Relaxed structures from a DFT study of these cases:
- (cyclopentadienyl)trimethoxohafnium adsorbed on a full inhibitor layer of acetylacetone (enol) (bound by Hacac → C5H7O2* + ½ H2; 2.7 per nm²) on bare W(110)
- the reaction HfCp(OMe)3 → C8H13HfO3* + H* (by C-H scission; HfCp(OMe)3 = (cyclopentadienyl)trimethoxohafnium) at a full inhibitor layer of acetylacetone (enol) (bound by Hacac → C5H7O2* + ½ H2; 2.7 per nm²) on bare W(110)
- the reaction [C5H7O2]* + HfCp(OMe)3 → OMe* + [C5H7O2]Hf(C5H5)(OMe)2* (HfCp(OMe)3 = (cyclopentadienyl)trimethoxohafnium) at a full inhibitor layer of acetylacetone (enol) (bound by Hacac → C5H7O2* + ½ H2; 2.7 per nm²) on bare W(110)
- the reaction HfCp(OMe)3 → Hf(C5H5)(OMe)2* + OMe* (HfCp(OMe)3 = (cyclopentadienyl)trimethoxohafnium) at a full inhibitor layer of acetylacetone (enol) (bound by Hacac → C5H7O2* + ½ H2; 2.7 per nm²) on bare W(110)
- (cyclopentadienyl)trimethoxohafnium adsorbed on a full inhibitor layer of acetylacetone (enol) (bound by Hacac → C5H7O2* + ½ H2; 2.7 per nm²), less one molecule per cell, on bare W(110)
- the reaction HfCp(OMe)3 → C8H13HfO3* + H* (by C-H scission; HfCp(OMe)3 = (cyclopentadienyl)trimethoxohafnium) at a full inhibitor layer of acetylacetone (enol) (bound by Hacac → C5H7O2* + ½ H2; 2.7 per nm²), less one molecule per cell, on bare W(110)

They can include metastable forms and reference structures, such as a clean host or a free molecule. Learned potentials proposed many of the starting structures, and made any amorphous part.

A slab (C28H42HfO11W84), relaxed in r2SCAN+rVV10 with the first 42 atoms held:
166
Lattice="12.9382 0 0 -5.9863 11.47 0 0 0 30" pbc="T T F"
W 3.862 0.273 6
W 11.586 0.819 6
W 6.373 1.365 6
W 1.159 1.912 6
W 8.883 2.458 6
W 3.669 3.004 6
W -1.545 3.55 6
W 6.179 4.096 6
W 0.965 4.643 6
W 8.69 5.189 6
W 3.476 5.735 6
W -1.738 6.281 6
W 5.986 6.827 6
W 0.772 7.374 6
W 8.497 7.92 6
W 3.283 8.466 6
W -1.931 9.012 6
W 5.793 9.558 6
W 0.579 10.104 6
W -4.635 10.651 6
W 3.09 11.197 6
W 0 0 8.235
W 7.724 0.546 8.235
W 2.51 1.092 8.235
W 10.235 1.639 8.235
W 5.021 2.185 8.235
W -0.193 2.731 8.235
W 7.531 3.277 8.235
W 2.317 3.823 8.235
W 10.042 4.37 8.235
W 4.828 4.916 8.235
W -0.386 5.462 8.235
W 7.338 6.008 8.235
W 2.124 6.554 8.235
W -3.09 7.101 8.235
W 4.635 7.647 8.235
W -0.579 8.193 8.235
W 7.145 8.739 8.235
W 1.931 9.285 8.235
W -3.283 9.832 8.235
W 4.441 10.378 8.235
W -0.772 10.924 8.235
W 8.668 5.189 10.446
W 0.752 7.373 10.43
W -1.921 8.996 10.45
W 5.783 9.562 10.441
W 3.842 0.277 10.465
W 11.599 0.826 10.452
W 6.367 1.345 10.517
W 1.153 1.893 10.5
W 8.86 2.456 10.465
W 3.656 3.007 10.469
W -1.542 3.53 10.496
W 6.162 4.062 10.494
W 0.946 4.642 10.463
W 3.477 5.714 10.508
W -1.753 6.257 10.464
W 5.981 6.82 10.468
W 8.516 7.923 10.492
W 3.268 8.442 10.459
W 0.598 10.114 10.484
W -4.637 10.63 10.52
W 3.102 11.186 10.451
W 4.441 10.299 12.532
W 2.519 1.036 12.617
W 7.559 3.253 12.635
W -0.386 5.466 12.625
W 7.357 5.961 12.593
W 2.063 6.567 12.637
W -0.573 8.145 12.562
W 7.863 0.51 12.708
W 10.209 1.598 12.655
W -0.132 2.776 12.726
W 2.268 3.785 12.711
W 9.982 4.36 12.675
W 4.913 4.952 12.716
W -3.096 7.09 12.679
W 4.672 7.619 12.674
W 7.052 8.692 12.66
W 1.891 9.277 12.673
W -3.163 9.786 12.731
W -0.813 10.886 12.651
W 4.98 2.104 12.812
W 6.904 11.382 12.828
O 11.992 1.488 14.133
O 4.13 3.728 14.163
O 7.509 1.896 14.25
O -0.618 4.194 14.289
O 4.528 6.39 14.34
O -3.544 8.419 14.318
O 1.493 10.642 14.323
O -3.632 11.171 14.261
C 2.356 5.308 14.622
C 3.142 6.554 14.614
C 10.698 1.629 14.728
C 6.157 1.892 14.698
C 10.233 3.003 14.739
C -1.991 4.273 14.686
C 8.012 8.424 14.656
C 0.109 10.7 14.656
C 5.511 0.568 14.751
C 2.845 3.928 14.764
C 7.414 9.731 14.837
C -4.964 11.076 14.769
H 9.275 3.079 15.246
H 1.416 5.407 15.16
H 7.832 6.336 15.184
H 4.594 0.564 15.338
H -0.04 8.675 15.357
H 6.507 9.688 15.432
H 3.38 8.482 15.506
H 4.652 11.118 15.514
H -1.789 6.211 15.588
C 7.616 7.329 15.609
H 0.773 1.514 15.738
H 6.339 3.782 15.694
C -0.29 9.688 15.694
C 10.356 0.664 15.812
C -2.153 5.213 15.848
H 6.548 7.38 15.821
C 2.942 7.51 15.756
C 6.087 2.746 15.935
H 1.878 7.658 15.95
H -1.366 9.724 15.867
C 0.85 0.461 15.992
H 9.274 0.676 15.96
H 2.93 2.184 16
C 2.657 3.237 16.069
H 9.733 5.294 16.124
H 5.102 2.726 16.391
H 1.609 3.305 16.36
H -0.036 0.162 16.549
H 1.715 0.318 16.649
H 8.171 7.409 16.553
H 0.235 9.877 16.641
H 6.813 2.366 16.666
H -1.592 4.846 16.718
H 3.425 7.135 16.665
H 10.851 0.904 16.76
H 5.089 5.605 16.751
H 3.256 3.717 16.852
H 3.108 9.945 17.251
H -4.556 9.532 17.437
H 6.494 5.344 17.799
C 5.437 5.636 17.79
O 5.28 6.912 18.329
O 6.53 9.714 18.326
C 3.179 9.804 18.319
H 4.874 4.897 18.371
C -5.005 9.638 18.43
H 2.183 7.833 18.632
H -4.61 10.553 18.885
H 10.239 0.164 18.996
C 2.68 8.695 19.05
H 8.256 8.787 19.045
Hf 5.191 8.603 19.227
C 3.761 10.706 19.244
C 2.97 8.906 20.416
C 3.639 10.151 20.534
O 6.049 8.233 20.907
H 2.741 8.229 21.226
H 4.013 10.583 21.45
C 6.137 8.326 22.295
H 6.75 9.185 22.588
H 6.596 7.422 22.707
H 5.146 8.442 22.749

A slab (C28H42HfO11W84), relaxed in r2SCAN+rVV10 with the first 42 atoms held:
166
Lattice="12.9382 0 0 -5.9863 11.47 0 0 0 30" pbc="T T F"
W 3.862 0.273 6
W 11.586 0.819 6
W 6.373 1.365 6
W 1.159 1.912 6
W 8.883 2.458 6
W 3.669 3.004 6
W -1.545 3.55 6
W 6.179 4.096 6
W 0.965 4.643 6
W 8.69 5.189 6
W 3.476 5.735 6
W -1.738 6.281 6
W 5.986 6.827 6
W 0.772 7.374 6
W 8.497 7.92 6
W 3.283 8.466 6
W -1.931 9.012 6
W 5.793 9.558 6
W 0.579 10.104 6
W -4.635 10.651 6
W 3.09 11.197 6
W 0 0 8.235
W 7.724 0.546 8.235
W 2.51 1.092 8.235
W 10.235 1.639 8.235
W 5.021 2.185 8.235
W -0.193 2.731 8.235
W 7.531 3.277 8.235
W 2.317 3.823 8.235
W 10.042 4.37 8.235
W 4.828 4.916 8.235
W -0.386 5.462 8.235
W 7.338 6.008 8.235
W 2.124 6.554 8.235
W -3.09 7.101 8.235
W 4.635 7.647 8.235
W -0.579 8.193 8.235
W 7.145 8.739 8.235
W 1.931 9.285 8.235
W -3.283 9.832 8.235
W 4.441 10.378 8.235
W -0.772 10.924 8.235
W 8.669 5.19 10.444
W 0.752 7.374 10.429
W -1.92 8.998 10.449
W 5.781 9.562 10.439
W 3.842 0.278 10.466
W 11.599 0.827 10.451
W 6.369 1.347 10.516
W 1.153 1.893 10.501
W 8.862 2.457 10.466
W 3.655 3.007 10.47
W -1.541 3.531 10.497
W 6.164 4.063 10.491
W 0.944 4.64 10.464
W 3.476 5.714 10.507
W -1.753 6.258 10.465
W 5.98 6.821 10.466
W 8.517 7.925 10.492
W 3.268 8.444 10.457
W 0.599 10.116 10.483
W -4.637 10.632 10.52
W 3.103 11.188 10.452
W 4.438 10.297 12.532
W 2.525 1.034 12.623
W 7.56 3.257 12.635
W -0.386 5.467 12.627
W 7.357 5.967 12.586
W 2.067 6.567 12.629
W -0.571 8.146 12.56
W -0.808 10.889 12.65
W 7.864 0.512 12.709
W 10.21 1.599 12.658
W -0.132 2.774 12.731
W 2.269 3.781 12.715
W 9.981 4.364 12.675
W 4.917 4.951 12.713
W -3.096 7.093 12.682
W 4.67 7.616 12.677
W 7.052 8.699 12.659
W 1.893 9.28 12.672
W -3.158 9.788 12.728
W 4.983 2.108 12.812
W 6.91 11.388 12.824
O 11.992 1.486 14.146
O 4.129 3.729 14.16
O 7.511 1.904 14.251
O -0.615 4.194 14.289
O 4.551 6.384 14.345
O -3.539 8.432 14.32
O 1.494 10.646 14.325
O -3.587 11.178 14.278
C 2.362 5.319 14.598
C 3.166 6.558 14.601
C 8.015 8.444 14.646
C 5.512 0.576 14.749
C 10.694 1.632 14.733
C 6.159 1.899 14.698
C 10.233 3.007 14.74
C -1.987 4.275 14.688
C 0.11 10.707 14.655
C -4.933 11.105 14.746
C 2.847 3.938 14.768
C 7.413 9.766 14.777
H 1.427 5.43 15.145
H 9.275 3.086 15.246
H 4.594 0.572 15.333
H 7.919 6.401 15.317
H -0.029 8.684 15.363
H 6.501 9.734 15.366
H 3.448 8.459 15.539
H 4.626 11.12 15.52
H -1.77 6.209 15.597
H 6.319 3.796 15.695
C 7.63 7.403 15.66
C 2.955 7.504 15.746
C -0.293 9.696 15.692
C 10.33 0.668 15.811
H 0.898 1.518 15.776
H 6.549 7.399 15.805
H 9.247 0.679 15.937
C 6.083 2.754 15.934
C -2.143 5.213 15.853
H 1.894 7.694 15.902
H -1.372 9.723 15.853
C 0.871 0.453 15.992
H 2.953 2.239 16.071
C 2.675 3.293 16.099
H 9.745 5.3 16.132
H 5.101 2.721 16.395
H 1.629 3.368 16.399
H -0.081 0.225 16.467
H 8.128 7.59 16.622
H 0.217 9.891 16.646
H 1.67 0.209 16.702
H 6.817 2.384 16.661
H -1.584 4.837 16.721
H 3.37 7.076 16.667
H 10.797 0.905 16.774
H 3.276 3.807 16.86
H 5.172 5.671 16.995
H 2.689 9.861 17.328
H 0.7 6.053 17.375
H 5.191 8.881 17.352
H -0.213 7.547 17.671
C 5.391 5.709 18.07
H 6.304 6.302 18.208
C 0.374 6.756 18.153
C 4.654 9.278 18.202
C 3.336 9.786 18.19
H 5.594 4.688 18.412
H -0.286 6.215 18.841
O 4.324 6.254 18.781
O 1.462 7.285 18.835
Hf 3.221 7.655 19.518
C 5.138 9.338 19.532
C 3 10.155 19.517
H 2.054 10.563 19.841
H 6.107 9.001 19.87
C 4.117 9.884 20.342
O 3.1 7.207 21.383
H 4.169 10.039 21.409
C 3.231 7.296 22.763
H 3.929 6.538 23.134
H 3.606 8.281 23.068
H 2.264 7.137 23.252

A slab (C20H28O8W84), relaxed in r2SCAN+rVV10 with the first 42 atoms held:
140
Lattice="12.9382 0 0 -5.9863 11.47 0 0 0 25" pbc="T T F"
W 3.862 0.273 6
W 11.586 0.819 6
W 6.373 1.365 6
W 1.159 1.912 6
W 8.883 2.458 6
W 3.669 3.004 6
W -1.545 3.55 6
W 6.179 4.096 6
W 0.965 4.643 6
W 8.69 5.189 6
W 3.476 5.735 6
W -1.738 6.281 6
W 5.986 6.827 6
W 0.772 7.374 6
W 8.497 7.92 6
W 3.283 8.466 6
W -1.931 9.012 6
W 5.793 9.558 6
W 0.579 10.104 6
W -4.635 10.651 6
W 3.09 11.197 6
W 0 0 8.235
W 7.724 0.546 8.235
W 2.51 1.092 8.235
W 10.235 1.639 8.235
W 5.021 2.185 8.235
W -0.193 2.731 8.235
W 7.531 3.277 8.235
W 2.317 3.823 8.235
W 10.042 4.37 8.235
W 4.828 4.916 8.235
W -0.386 5.462 8.235
W 7.338 6.008 8.235
W 2.124 6.554 8.235
W -3.09 7.101 8.235
W 4.635 7.647 8.235
W -0.579 8.193 8.235
W 7.145 8.739 8.235
W 1.931 9.285 8.235
W -3.283 9.832 8.235
W 4.441 10.378 8.235
W -0.772 10.924 8.235
W 8.669 5.19 10.445
W 0.753 7.374 10.432
W -1.92 8.997 10.449
W 5.78 9.561 10.44
W 3.84 0.278 10.464
W 11.599 0.826 10.451
W 6.367 1.347 10.515
W 1.152 1.894 10.502
W 8.861 2.457 10.464
W 3.654 3.008 10.47
W -1.541 3.531 10.497
W 6.162 4.063 10.49
W 0.945 4.644 10.466
W 3.475 5.715 10.51
W -1.753 6.258 10.464
W 5.981 6.821 10.466
W 8.516 7.924 10.492
W 3.268 8.443 10.458
W 0.598 10.115 10.482
W -4.637 10.631 10.519
W 3.102 11.187 10.45
W 4.438 10.298 12.532
W 2.519 1.032 12.623
W 7.558 3.256 12.634
W -0.386 5.468 12.626
W 7.356 5.966 12.587
W 2.067 6.572 12.643
W -0.572 8.145 12.561
W -0.81 10.888 12.645
W 7.863 0.513 12.704
W 10.209 1.598 12.653
W -0.134 2.777 12.73
W 2.268 3.784 12.717
W 9.982 4.363 12.675
W 4.916 4.951 12.712
W -3.096 7.092 12.681
W 4.668 7.617 12.682
W 7.05 8.696 12.659
W 1.895 9.278 12.674
W -3.162 9.789 12.726
W 4.981 2.105 12.807
W 6.908 11.386 12.826
O 11.994 1.486 14.145
O 7.508 1.901 14.248
O 4.124 3.726 14.153
O -0.622 4.196 14.288
O 4.554 6.382 14.346
O -3.541 8.429 14.314
O 1.49 10.646 14.316
O -3.59 11.174 14.278
C 2.368 5.32 14.613
C 3.174 6.557 14.627
C 8.014 8.438 14.647
C 5.51 0.572 14.743
C 10.693 1.628 14.728
C 6.155 1.896 14.694
C 10.231 3.003 14.739
C -1.994 4.273 14.687
C 0.107 10.703 14.65
C -4.936 11.099 14.746
C 2.846 3.935 14.768
C 7.414 9.757 14.785
H 9.271 3.079 15.243
H 1.432 5.43 15.159
H 4.59 0.567 15.325
H 7.913 6.387 15.287
H -0.031 8.679 15.355
H 6.502 9.722 15.374
H 4.634 11.118 15.518
H -1.798 6.212 15.588
H 3.447 8.457 15.591
H 6.293 3.793 15.704
C 7.637 7.385 15.653
C -0.292 9.691 15.688
C 10.331 0.664 15.807
H 0.89 1.514 15.77
H 6.56 7.387 15.823
C 2.991 7.485 15.799
H 9.246 0.668 15.927
C 6.076 2.745 15.935
C -2.155 5.212 15.85
H -1.369 9.721 15.853
C 0.867 0.45 15.989
H 2.946 2.215 16.037
H 1.932 7.644 16.001
C 2.677 3.27 16.088
H 9.733 5.288 16.132
H 5.098 2.689 16.401
H 1.634 3.347 16.396
H -0.085 0.222 16.462
H 8.159 7.552 16.604
H 0.226 9.885 16.637
H 1.665 0.211 16.702
H 6.82 2.381 16.654
H -1.588 4.848 16.717
H 3.461 7.058 16.694
H 10.794 0.913 16.769
H 3.29 3.762 16.853

A slab (C28H42HfO11W84), relaxed in r2SCAN+rVV10 with the first 42 atoms held:
166
Lattice="12.9382 0 0 -5.9863 11.47 0 0 0 30" pbc="T T F"
W 3.862 0.273 6
W 11.586 0.819 6
W 6.373 1.365 6
W 1.159 1.912 6
W 8.883 2.458 6
W 3.669 3.004 6
W -1.545 3.55 6
W 6.179 4.096 6
W 0.965 4.643 6
W 8.69 5.189 6
W 3.476 5.735 6
W -1.738 6.281 6
W 5.986 6.827 6
W 0.772 7.374 6
W 8.497 7.92 6
W 3.283 8.466 6
W -1.931 9.012 6
W 5.793 9.558 6
W 0.579 10.104 6
W -4.635 10.651 6
W 3.09 11.197 6
W 0 0 8.235
W 7.724 0.546 8.235
W 2.51 1.092 8.235
W 10.235 1.639 8.235
W 5.021 2.185 8.235
W -0.193 2.731 8.235
W 7.531 3.277 8.235
W 2.317 3.823 8.235
W 10.042 4.37 8.235
W 4.828 4.916 8.235
W -0.386 5.462 8.235
W 7.338 6.008 8.235
W 2.124 6.554 8.235
W -3.09 7.101 8.235
W 4.635 7.647 8.235
W -0.579 8.193 8.235
W 7.145 8.739 8.235
W 1.931 9.285 8.235
W -3.283 9.832 8.235
W 4.441 10.378 8.235
W -0.772 10.924 8.235
W 8.669 5.186 10.441
W 0.753 7.376 10.447
W 5.779 9.562 10.441
W 3.1 11.185 10.443
W 3.843 0.271 10.475
W 11.599 0.831 10.451
W 6.37 1.344 10.506
W 1.152 1.896 10.503
W 8.862 2.468 10.459
W 3.649 3.007 10.463
W -1.541 3.537 10.487
W 6.163 4.076 10.462
W 0.948 4.64 10.461
W 3.473 5.715 10.487
W -1.742 6.279 10.49
W 5.979 6.831 10.456
W 8.515 7.93 10.488
W 3.268 8.452 10.451
W -1.915 9.003 10.469
W 0.578 10.092 10.519
W -4.636 10.634 10.512
W 4.433 10.287 12.538
W 2.512 1.031 12.627
W 10.211 1.583 12.617
W 7.533 3.27 12.646
W -0.379 5.396 12.609
W 7.341 5.959 12.57
W 2.154 6.522 12.623
W 7.859 0.528 12.666
W 4.989 2.144 12.72
W 2.271 3.779 12.739
W 9.978 4.355 12.675
W 4.897 4.952 12.663
W -3.17 7.083 12.657
W 4.665 7.609 12.69
W 7.047 8.718 12.665
W 1.922 9.292 12.665
W -3.172 9.803 12.718
W -0.811 10.878 12.727
W -0.136 2.784 12.752
W -0.579 8.133 12.805
W 6.925 11.398 12.812
H 1.133 7.854 13.665
O 4.123 3.725 14.125
H -1.311 6.935 14.073
O 12.048 1.461 14.163
O 7.64 1.946 14.258
O -0.664 4.205 14.345
O -3.646 8.444 14.282
O 1.41 10.771 14.265
O -3.529 11.19 14.311
O 4.709 6.332 14.354
C 5.491 0.849 14.587
C 6.287 2.1 14.596
C 2.451 5.382 14.622
C 3.346 6.564 14.608
C 10.727 1.563 14.69
C 10.225 2.917 14.692
C -2.051 4.214 14.688
C 7.922 8.496 14.654
C 0.073 10.948 14.732
C -4.884 11.159 14.736
C 2.878 3.979 14.781
C 7.383 9.854 14.754
C -0.88 7.876 14.892
H 4.611 0.914 15.226
H 9.26 2.952 15.182
H 1.543 5.556 15.199
H -1.821 8.288 15.268
H 7.86 6.489 15.397
H 6.477 9.867 15.353
H 3.797 8.447 15.518
H 4.657 11.044 15.473
H 6.478 4.007 15.592
H 0.987 1.588 15.739
H -2.269 6.123 15.71
C 7.552 7.494 15.711
C 3.194 7.558 15.727
C 10.352 0.591 15.761
C 6.199 2.973 15.823
H 2.156 7.863 15.835
H 9.266 0.595 15.869
C -2.389 5.057 15.885
O -0.175 7.298 15.881
H 6.471 7.476 15.857
C 0.924 0.528 15.97
H 3.011 2.295 16.102
C 2.734 3.349 16.122
H 9.502 4.891 16.144
C -0.098 10.392 16.111
H 0.424 9.445 16.207
H 5.205 2.976 16.255
H -1.155 10.256 16.339
H -0.039 0.337 16.438
H 1.697 3.435 16.439
H 6.902 2.579 16.567
H 1.711 0.269 16.69
H 10.805 0.833 16.731
H -1.772 4.761 16.743
H 3.527 7.117 16.675
H 8.039 7.722 16.669
H 0.328 11.091 16.844
H 3.349 3.873 16.866
H -2.741 8.67 17.162
H -0.284 3.242 17.608
H 2.621 9.562 17.822
Hf -0.108 7.017 17.859
O 0.297 5.152 18.095
H -3.187 6.216 18.14
C -2.295 8.254 18.055
O 1.528 7.901 18.325
C 0.041 3.834 18.473
C -2.532 6.957 18.569
C 2.292 9.002 18.705
H -0.982 9.9 18.786
H 0.946 3.373 18.882
C -1.378 8.904 18.915
H -0.747 3.785 19.234
H 3.18 8.674 19.255
H 1.718 9.681 19.347
C -1.755 6.803 19.742
C -1.044 8.007 19.956
H -1.701 5.917 20.356
H -0.342 8.197 20.754

A slab (C28H42HfO11W84), relaxed in r2SCAN+rVV10 with the first 42 atoms held:
166
Lattice="12.9382 0 0 -5.9863 11.47 0 0 0 30" pbc="T T F"
W 3.862 0.273 6
W 11.586 0.819 6
W 6.373 1.365 6
W 1.159 1.912 6
W 8.883 2.458 6
W 3.669 3.004 6
W -1.545 3.55 6
W 6.179 4.096 6
W 0.965 4.643 6
W 8.69 5.189 6
W 3.476 5.735 6
W -1.738 6.281 6
W 5.986 6.827 6
W 0.772 7.374 6
W 8.497 7.92 6
W 3.283 8.466 6
W -1.931 9.012 6
W 5.793 9.558 6
W 0.579 10.104 6
W -4.635 10.651 6
W 3.09 11.197 6
W 0 0 8.235
W 7.724 0.546 8.235
W 2.51 1.092 8.235
W 10.235 1.639 8.235
W 5.021 2.185 8.235
W -0.193 2.731 8.235
W 7.531 3.277 8.235
W 2.317 3.823 8.235
W 10.042 4.37 8.235
W 4.828 4.916 8.235
W -0.386 5.462 8.235
W 7.338 6.008 8.235
W 2.124 6.554 8.235
W -3.09 7.101 8.235
W 4.635 7.647 8.235
W -0.579 8.193 8.235
W 7.145 8.739 8.235
W 1.931 9.285 8.235
W -3.283 9.832 8.235
W 4.441 10.378 8.235
W -0.772 10.924 8.235
W -1.759 6.266 10.445
W 3.111 11.185 10.445
W 3.852 0.267 10.486
W 11.6 0.834 10.483
W 6.362 1.34 10.49
W 1.154 1.891 10.483
W 8.853 2.462 10.462
W 3.655 3.013 10.452
W -1.549 3.537 10.482
W 6.166 4.072 10.467
W 0.944 4.653 10.452
W 8.662 5.178 10.452
W 3.476 5.726 10.502
W 5.982 6.826 10.462
W 0.749 7.373 10.451
W 8.516 7.921 10.479
W 3.263 8.449 10.49
W -1.92 9.022 10.466
W 5.789 9.577 10.467
W 0.582 10.111 10.491
W -4.632 10.629 10.519
W 7.778 0.471 12.626
W 2.466 1.037 12.578
W 10.203 1.623 12.621
W 4.893 4.941 12.643
W -0.415 5.407 12.606
W 7.375 5.946 12.587
W -3.06 7.096 12.644
W -0.572 8.124 12.575
W 7.088 8.627 12.645
W 4.422 10.324 12.596
W 4.992 2.135 12.704
W -0.104 2.753 12.729
W 7.519 3.231 12.686
W 2.256 3.811 12.676
W 10.006 4.355 12.677
W 4.675 7.622 12.699
W 1.962 9.354 12.651
W -3.177 9.776 12.738
W 2.105 6.526 12.753
W -0.752 10.956 12.867
W 6.878 11.428 12.878
O 1.028 8.036 14.034
O 4.133 3.646 14.085
O -4.092 11.093 14.109
O -0.585 1.566 14.328
O 7.699 1.783 14.294
O -0.5 4.229 14.313
O 4.711 6.273 14.315
O -3.422 8.334 14.364
C 6.408 2.159 14.647
C 5.366 1.122 14.694
C 10.977 1.624 14.659
C 10.394 2.956 14.678
C 2.864 3.823 14.713
C -1.888 4.267 14.657
C 2.482 5.234 14.696
C 3.345 6.43 14.664
C 8.169 8.136 14.705
C 7.354 9.277 14.848
C -5.306 10.715 14.829
H 8.262 6.013 15.133
H -0.728 8.225 15.132
C -0.425 11.142 15.092
H 4.494 1.519 15.208
H 9.448 2.96 15.211
H 1.582 5.373 15.291
C 0.32 7.939 15.284
H 6.415 9.076 15.358
H 4.827 11.103 15.443
H -2.554 11.017 15.455
H 7.208 3.936 15.557
H 0.353 6.907 15.631
C 7.884 6.943 15.576
H 3.46 8.387 15.59
H 9.42 0.68 15.713
C 10.507 0.653 15.692
H 2.644 1.916 15.681
H -1.903 6.179 15.661
H 6.809 6.843 15.73
C 6.439 3.183 15.758
C 2.569 2.98 15.908
H 5.489 3.7 15.863
C -2.096 5.125 15.876
C 3.293 7.342 15.862
C -1.625 10.727 15.931
O 0.742 10.927 15.855
H 0.767 8.629 15.994
H 0.663 0.975 16.144
H -1.671 9.652 16.101
H 1.536 3.173 16.206
H 9.818 5.038 16.234
C -5.312 11.36 16.192
H 2.355 7.273 16.406
H 4.092 7.029 16.544
H 8.377 7.071 16.55
H 10.878 0.902 16.696
H 6.683 2.676 16.697
H -1.425 4.794 16.681
H 6.746 11.032 16.744
H 3.229 3.216 16.753
H -4.43 11.027 16.753
H -1.573 11.234 16.904
H 5.12 9.164 17.259
O 3.272 10.039 17.377
Hf 1.585 10.943 17.625
H 8.982 3.126 17.665
O 8.097 1.296 17.914
C 4.407 9.534 18.005
H -0.878 8.965 18.064
C 8.711 2.419 18.458
H 4.912 10.307 18.597
H 4.158 8.697 18.672
C -0.179 9.482 18.703
H 1.492 8.027 18.903
H 9.628 2.149 18.995
H -1.199 11.433 19.086
H 8.04 2.934 19.157
C 1.059 8.983 19.158
C -0.347 10.788 19.235
C 1.658 9.974 19.974
C 0.786 11.08 20.03
H 2.626 9.903 20.449
H 6.954 0.536 20.553

A slab (C28H42HfO11W84), relaxed in r2SCAN+rVV10 with the first 42 atoms held:
166
Lattice="12.9382 0 0 -5.9863 11.47 0 0 0 30" pbc="T T F"
W 3.862 0.273 6
W 11.586 0.819 6
W 6.373 1.365 6
W 1.159 1.912 6
W 8.883 2.458 6
W 3.669 3.004 6
W -1.545 3.55 6
W 6.179 4.096 6
W 0.965 4.643 6
W 8.69 5.189 6
W 3.476 5.735 6
W -1.738 6.281 6
W 5.986 6.827 6
W 0.772 7.374 6
W 8.497 7.92 6
W 3.283 8.466 6
W -1.931 9.012 6
W 5.793 9.558 6
W 0.579 10.104 6
W -4.635 10.651 6
W 3.09 11.197 6
W 0 0 8.235
W 7.724 0.546 8.235
W 2.51 1.092 8.235
W 10.235 1.639 8.235
W 5.021 2.185 8.235
W -0.193 2.731 8.235
W 7.531 3.277 8.235
W 2.317 3.823 8.235
W 10.042 4.37 8.235
W 4.828 4.916 8.235
W -0.386 5.462 8.235
W 7.338 6.008 8.235
W 2.124 6.554 8.235
W -3.09 7.101 8.235
W 4.635 7.647 8.235
W -0.579 8.193 8.235
W 7.145 8.739 8.235
W 1.931 9.285 8.235
W -3.283 9.832 8.235
W 4.441 10.378 8.235
W -0.772 10.924 8.235
W 3.655 3.013 10.45
W -1.76 6.265 10.447
W 3.111 11.185 10.445
W 3.851 0.266 10.485
W 11.602 0.834 10.482
W 6.361 1.34 10.49
W 1.155 1.892 10.48
W 8.853 2.462 10.461
W -1.549 3.538 10.482
W 6.165 4.074 10.467
W 0.943 4.654 10.453
W 8.662 5.177 10.454
W 3.476 5.727 10.501
W 5.983 6.827 10.462
W 0.748 7.373 10.451
W 8.517 7.919 10.479
W 3.262 8.449 10.49
W -1.92 9.022 10.466
W 5.789 9.577 10.466
W 0.583 10.111 10.492
W -4.633 10.629 10.519
W 7.778 0.472 12.628
W 2.466 1.036 12.575
W 10.209 1.623 12.617
W 4.89 4.947 12.64
W -0.416 5.408 12.608
W 7.377 5.949 12.588
W -3.059 7.094 12.647
W -0.572 8.125 12.573
W 7.089 8.627 12.646
W 1.962 9.354 12.65
W 4.422 10.326 12.594
W 4.991 2.137 12.699
W -0.1 2.753 12.729
W 7.521 3.232 12.685
W 2.256 3.81 12.675
W 10.005 4.352 12.684
W 4.675 7.625 12.695
W -3.178 9.774 12.738
W 2.104 6.526 12.753
W -0.751 10.958 12.867
W 6.875 11.431 12.881
O 1.026 8.038 14.033
O 4.12 3.647 14.074
O -4.105 11.09 14.105
O -0.547 1.564 14.341
O 7.692 1.788 14.294
O -0.502 4.226 14.31
O 4.707 6.275 14.314
O -3.411 8.327 14.369
C 6.399 2.166 14.643
C 5.358 1.129 14.688
C 11.011 1.61 14.654
C 10.41 2.932 14.686
C 2.854 3.824 14.712
C -1.89 4.253 14.661
C 2.48 5.236 14.703
C 3.343 6.43 14.668
C 8.183 8.119 14.71
C 7.355 9.254 14.838
C -5.317 10.696 14.827
H -0.722 8.237 15.138
C -0.423 11.152 15.091
H 4.485 1.524 15.202
H 9.465 2.921 15.221
H 8.297 6.003 15.166
H 1.58 5.378 15.297
C 0.325 7.951 15.288
H 6.416 9.045 15.345
H -2.552 10.999 15.444
H 4.856 11.07 15.395
H 7.238 3.898 15.596
H 0.357 6.92 15.639
C 7.906 6.933 15.592
H 3.445 8.393 15.587
H 9.445 0.64 15.669
C 10.532 0.615 15.661
H 2.628 1.91 15.666
H -1.92 6.159 15.678
H 6.829 6.823 15.738
C 6.42 3.189 15.756
H 5.494 3.756 15.807
C 2.562 2.973 15.901
C -2.092 5.102 15.889
C 3.292 7.346 15.863
C -1.621 10.728 15.928
O 0.745 10.954 15.856
H 0.778 8.643 15.992
H -1.652 9.655 16.11
H 0.663 0.939 16.166
H 1.532 3.17 16.207
C -5.311 11.324 16.199
H 9.831 4.992 16.268
H 2.362 7.269 16.419
H 4.103 7.046 16.537
H 8.386 7.083 16.569
H 10.892 0.841 16.673
H 6.585 2.676 16.708
H 3.228 3.198 16.745
H -1.4 4.776 16.679
H -4.424 10.983 16.746
H 6.753 10.987 16.754
H -1.584 11.246 16.897
H 5.102 9.158 17.291
O 3.259 10.045 17.376
Hf 1.618 11.04 17.607
O 8.203 1.386 17.808
H 9.85 2.595 17.986
H 8.284 3.425 18.008
C 4.387 9.551 18.023
H -0.879 9.154 18.172
C 8.812 2.52 18.332
H 4.894 10.336 18.6
H 4.13 8.732 18.709
C -0.169 9.693 18.778
H 4.846 0.219 19.038
H 1.469 8.215 19.064
C -0.304 11.033 19.228
C 1.06 9.195 19.261
H 8.815 2.5 19.43
C 1.685 10.22 20.012
C 0.838 11.348 20
H 7.029 0.831 20.464
H 2.652 10.157 20.488
